Relaxed surfaces of K4SrI6 (R-3c)

Miller indices refer to the conventional cell with roughly a = 13.8 Å, c = 16.8 Å. A slab's termination, or an adsorbate's site, needn't be the most stable one. Unless it was free, the lattice is the bulk crystal's, which may come from another functional.

A (11-20) slab (24 I, 16 K and 4 Sr atoms), relaxed in r2SCAN+rVV10:
44
Lattice="9.8159 0 0 -0.2068 13.8069 0 0 0 27.9144" pbc="T T F"
I 0.657 8.761 7.893
I 3.94 11.949 7.893
K 1.5 0.753 8.186
K 3.304 6.15 8.186
I 4.329 2.779 8.804
I 0.475 4.124 8.804
K 7.207 10.355 9.109
I 6.456 6.918 9.515
I 7.958 13.793 9.515
K 7.31 3.452 10.328
Sr 9.584 6.906 10.341
Sr 4.83 13.804 10.341
K 2.299 10.355 10.528
I 2.809 7.028 11.528
I 1.789 13.683 11.528
I 9.084 9.556 12.142
I 5.329 11.154 12.142
K 2.402 3.452 12.152
I 5.732 1.797 12.949
I 8.888 5.107 12.949
K 6.025 7.671 13.162
K 8.389 13.04 13.162
K 1.117 7.671 14.753
K 3.481 13.04 14.753
I 0.824 1.797 14.966
I 3.98 5.107 14.966
K 7.31 3.452 15.762
I 4.177 9.556 15.772
I 0.421 11.154 15.772
I 7.716 7.028 16.386
I 6.697 13.683 16.386
K 7.207 10.355 17.386
K 2.402 3.452 17.586
Sr 4.676 6.906 17.573
Sr -0.078 13.804 17.573
I 1.548 6.918 18.399
I 3.05 13.793 18.399
K 2.299 10.355 18.806
I 9.237 2.779 19.111
I 5.383 4.124 19.111
K 6.408 0.753 19.729
K 8.212 6.15 19.729
I 5.565 8.761 20.022
I 8.848 11.949 20.022

A (10-11) slab (24 I, 16 K and 4 Sr atoms), relaxed in r2SCAN+rVV10 with the first 28 atoms held:
44
Lattice="9.8159 0 0 -0.1034 9.8153 0 0 0 36.435" pbc="T T F"
K 8.293 2.283 12.185
I 0.287 8.874 12.687
K 3.385 1.145 13.31
K 7.103 7.179 13.31
I 5.439 4.161 13.933
K 2.195 6.041 14.436
I 6.534 0.356 14.999
I 0.531 2.873 15.207
Sr 9.506 9.606 15.764
I 8.767 6.524 16.321
I 2.764 9.041 16.529
K 7.103 3.356 17.092
I 3.859 5.236 17.595
K 2.195 2.219 18.218
K 5.914 8.252 18.218
I 9.012 0.523 18.84
K 1.006 7.114 19.343
I 5.195 1.578 19.906
I 7.672 5.417 20.114
Sr 4.598 4.646 20.671
I 1.523 3.876 21.228
I 4 7.715 21.436
K 8.189 2.178 21.999
I 0.184 8.77 22.502
K 3.281 1.041 23.125
K 7 7.074 23.125
I 5.336 4.057 23.748
K 2.092 5.936 24.25
I 3.523 5.363 7.802
K 2.759 2.138 8.342
K 1.194 6.723 10.006
I 5.519 1.548 10.188
I 7.929 5.433 10.385
Sr 4.848 4.696 10.727
I 1.774 3.539 11.326
I 4.02 7.645 11.8
I 6.612 0.323 24.613
I 0.675 2.74 25.011
Sr 9.578 9.526 25.75
I 2.828 8.638 26.189
I 8.452 6.492 26.265
K 7.413 3.23 26.481
K 5.886 8.468 27.613
I 8.455 0.727 28.582

A (10-10) slab (36 I, 24 K and 6 Sr atoms), relaxed in r2SCAN+rVV10 with the first 26 atoms held:
66
Lattice="13.9547 0 0 0 16.8215 0 0 0 28.497" pbc="T T F"
I 1.643 3.731 12.215
I 12.311 12.142 12.215
I 5.334 1.876 12.254
I 8.621 10.287 12.254
I 6.038 6.535 12.66
I 7.917 14.945 12.66
K 9.666 7.009 13.62
K 4.289 15.42 13.62
I 11.372 3.731 13.842
I 2.583 12.142 13.842
K 0 1.402 14.248
K 8.578 1.402 14.248
Sr 0 5.607 14.248
K 0 9.813 14.248
K 5.377 9.813 14.248
Sr 0 14.018 14.248
I 2.583 7.483 14.655
I 11.372 15.894 14.655
K 4.289 4.205 14.877
K 9.666 12.616 14.877
I 7.917 4.68 15.837
I 6.038 13.091 15.837
I 5.334 0.927 16.243
I 8.621 9.338 16.243
I 12.311 7.483 16.282
I 1.643 15.894 16.282
I 5.692 1.773 7.83
I 8.263 10.184 7.83
I 4.861 6.336 8.427
I 9.094 14.747 8.427
K 3.014 1.248 9.832
K 10.941 9.659 9.832
I 9.547 6.417 10.039
Sr 6.854 8.315 9.975
I 4.407 14.828 10.039
Sr 7.101 16.726 9.975
K 6.9 4.111 10.053
K 7.055 12.522 10.053
K 12.097 4.243 10.507
K 1.858 12.653 10.507
I 9.656 1.806 10.716
I 4.299 10.217 10.716
K 2.917 6.986 11.113
K 11.038 15.397 11.113
I 13.252 7.53 11.687
I 0.703 15.941 11.687
I 0.703 3.684 16.81
I 13.252 12.095 16.81
K 11.038 4.229 17.384
K 2.917 12.639 17.384
I 9.656 0.998 17.781
I 4.299 9.408 17.781
K 1.858 6.972 17.99
K 12.097 15.383 17.99
K 7.055 7.103 18.444
K 6.9 15.514 18.444
Sr 7.101 2.899 18.522
I 4.407 4.798 18.458
Sr 6.854 11.31 18.522
I 9.547 13.208 18.458
K 3.014 1.556 18.665
K 10.941 9.966 18.665
I 9.094 4.878 20.07
I 4.861 13.289 20.07
I 5.692 1.03 20.667
I 8.263 9.441 20.667

A (21-31) slab (36 I, 24 K and 6 Sr atoms), relaxed in r2SCAN+rVV10 with the first 37 atoms held:
66
Lattice="9.8159 0 0 -0.3103 21.8541 0 0 0 31.476" pbc="T T F"
I 6.534 8.791 12.061
I 3.859 14.316 12.188
K 7.103 12.411 12.583
K 1.006 16.78 12.907
Sr 9.609 8.629 12.998
K 8.396 0.478 13.089
K 2.299 4.847 13.412
I 5.543 2.941 13.807
I 2.868 8.467 13.935
K 2.195 11.9 14.1
I 7.672 15.61 14.358
I 4 18.256 14.507
K 3.178 21.821 14.605
I 8.871 6.125 14.88
I 0.184 19.678 14.986
Sr 4.598 15.171 15.202
I 9.012 10.665 15.418
I 0.635 2.363 15.524
K 6.018 8.521 15.798
I 5.195 12.086 15.896
I 1.523 14.733 16.046
K 7 18.442 16.304
I 6.638 0.021 16.469
I 3.963 5.547 16.596
K 7.207 3.641 16.991
K 1.11 8.01 17.315
Sr 9.402 21.713 17.406
K 8.189 13.563 17.497
K 2.092 17.931 17.82
I 5.336 16.026 18.215
I 2.661 21.552 18.343
K 2.299 3.13 18.508
I 7.776 6.84 18.766
I 4.104 9.486 18.915
K 3.281 13.052 19.013
I 8.664 19.209 19.288
I 0.287 10.908 19.394
I 3.495 1.324 7.767
K 1.236 3.617 8.984
K 1.798 20.751 9.693
I 8.012 2.392 10.051
I 4.228 5.202 10.2
K 3.312 8.548 10.531
Sr 4.886 2.035 10.599
I 0.386 6.568 10.585
I 9.131 18.704 10.756
I 0.529 11.225 11.167
I 4.977 20.792 11.493
K 6.087 17.546 11.729
I 1.861 1.587 11.823
K 7.24 5.301 11.88
Sr 4.671 6.398 19.679
I 9.117 1.961 19.81
K 6.179 0.029 19.854
I 0.784 15.431 20.187
I 5.269 3.265 20.26
I 1.567 6.039 20.481
K 7.102 9.714 20.915
I 6.874 13.217 20.896
K 7.451 16.496 20.903
K 8.199 4.974 21.611
Sr 0.099 12.704 21.989
K 2.412 9.112 22.138
I 3.19 12.466 22.519
I 5.532 7.168 22.666
I 9.214 10.08 23.634

A (12-32) slab (36 I, 24 K and 6 Sr atoms), relaxed in r2SCAN+rVV10 with the first 28 atoms held:
66
Lattice="13.8084 0 0 -0.147 17.0606 0 0 0 27.811" pbc="T T F"
I 4.849 7.258 11.794
I 6.51 3.047 11.93
K 3.195 4.174 11.898
K 3.121 12.704 11.898
I 13.614 13.831 11.867
I 1.467 9.62 12.003
I 9.321 6.609 12.504
K 7.382 9.858 12.525
K 10.099 2.865 12.819
I 13.688 3.764 12.948
I 8.297 16.669 13.045
K 0.551 0.018 13.445
I 3.826 15.781 13.416
Sr 6.61 5.586 13.905
Sr 6.537 14.116 13.905
K 12.669 11.153 14.366
I 9.247 12.451 14.395
I 4.776 11.563 14.766
I 13.341 7.408 14.863
K 3.121 8.306 14.992
K 5.838 1.313 15.286
I 3.9 4.562 15.307
I 11.754 1.551 15.808
K 10.026 6.997 15.912
I 6.71 8.124 15.881
I 13.267 14.401 15.944
K 9.952 15.527 15.912
I 8.371 3.913 16.017
I 13.194 8.761 7.916
K 9.938 10.098 7.936
I 11.483 13.245 8.015
I 2.436 12.484 8.527
I 6.828 9.025 8.676
K 0.325 15.382 8.838
K 3.177 8.779 8.947
I 1.654 5.442 9.148
I 10.79 4.468 9.334
K 7.544 5.847 9.661
Sr 13.491 11.325 9.752
Sr 13.547 2.966 9.854
I 2.401 1.02 10.104
I 11.879 0.314 10.61
K 5.599 16.818 10.646
I 6.552 13.248 10.797
K 12.73 7.084 11.103
K 10.111 14.045 11.15
I 10.822 10.311 11.341
I 2.398 0.861 16.47
K 0.49 4.087 16.708
K 2.962 14.187 16.661
I 6.521 14.984 17.014
I 1.342 10.857 17.201
K 7.474 11.414 17.165
I 10.82 10.151 17.707
Sr 13.482 8.205 17.957
Sr 13.39 16.907 18.059
K 5.676 5.324 18.15
I 2.43 6.703 18.477
I 11.566 5.729 18.663
K 10.044 2.392 18.864
K 12.748 12.85 18.973
I 6.393 2.147 19.135
I 10.637 15.748 19.284
I 1.591 14.987 19.796
K 3.283 1.073 19.875
I 0.026 2.41 19.895

A (02-21) slab (24 I, 16 K and 4 Sr atoms), relaxed in r2SCAN+rVV10 with the first 18 atoms held:
44
Lattice="13.8084 0 0 -6.7572 12.0422 0 0 0 28.3007" pbc="T T F"
I 0.1 6.123 11.99
K -3.489 7.013 12.168
Sr 6.831 4.086 12.286
K 3.342 1.159 12.403
I -0.247 2.049 12.581
I 6.931 1.034 13.302
I -5.143 10.008 13.467
K 10.246 2.086 13.707
K 0.772 9.488 13.707
I 4.12 4.584 13.948
I 4.194 10.722 14.112
I 8.592 4.959 14.834
K 6.059 7.653 15.012
Sr 13.661 0.086 15.129
K 0.698 4.561 15.246
I -1.834 7.255 15.424
I 2.563 1.492 16.146
I 2.637 7.63 16.31
I 1.423 5.686 7.812
I -2.99 6.768 8.681
Sr -0.165 7.973 9.344
K -1.108 3.986 9.463
K 7.355 0.528 9.904
I 4.894 2.957 9.891
I 2.567 9.644 10.199
I 9.521 3.197 10.595
K 3.398 6.025 10.613
I -1.74 10.226 11.043
K 5.912 10.461 11.146
I 6.646 7.147 11.322
K 6.004 2.646 16.334
K -3.485 10.056 16.655
I 11.699 2.136 16.848
I -0.124 11.169 16.92
K 3.335 10.869 17.619
I 6.878 10.23 17.745
K 10.123 5.425 17.96
Sr -0.045 8.145 18.227
I 6.625 5.288 18.397
I 0.439 4.92 18.893
K 0.529 1.475 19.033
K 3.661 6.38 19.421
I -2.93 8.363 19.578
I 2.103 9.226 20.383
